Relaxed crystal structures

BaSrBr2F2 (P4mm), relaxed in r2SCAN:
{"group": "P4mm", "cell": {"a": 4.375, "c": 7.436}, "sites": [["Ba", "1a", 0, 0, 0.202], ["Sr", "1b", 0.5, 0.5, 0.8267], ["F", "2c", 0.5, 0, 0.0009], ["Br", "1a", 0, 0, 0.6667], ["Br", "1b", 0.5, 0.5, 0.3701]]}

Ba2ClF3 (P4/nmm), relaxed in r2SCAN:
{"group": "P4/nmm", "origin": 2, "cell": {"a": 4.384, "c": 13.476}, "sites": [["Ba", "2c", 0.25, 0.25, 0.115], ["Ba", "2c", 0.25, 0.25, 0.6594], ["F", "2a", 0.75, 0.25, 0], ["F", "4f", 0.75, 0.25, 0.2284], ["Cl", "2c", 0.25, 0.25, 0.4201]]}

Ba2ClF3 (P4/nmm), relaxed in PBEsol:
{"group": "P4/nmm", "origin": 2, "cell": {"a": 4.336, "c": 13.332}, "sites": [["Ba", "2c", 0.25, 0.25, 0.1153], ["Ba", "2c", 0.25, 0.25, 0.6584], ["F", "2a", 0.75, 0.25, 0], ["F", "4f", 0.75, 0.25, 0.2292], ["Cl", "2c", 0.25, 0.25, 0.421]]}
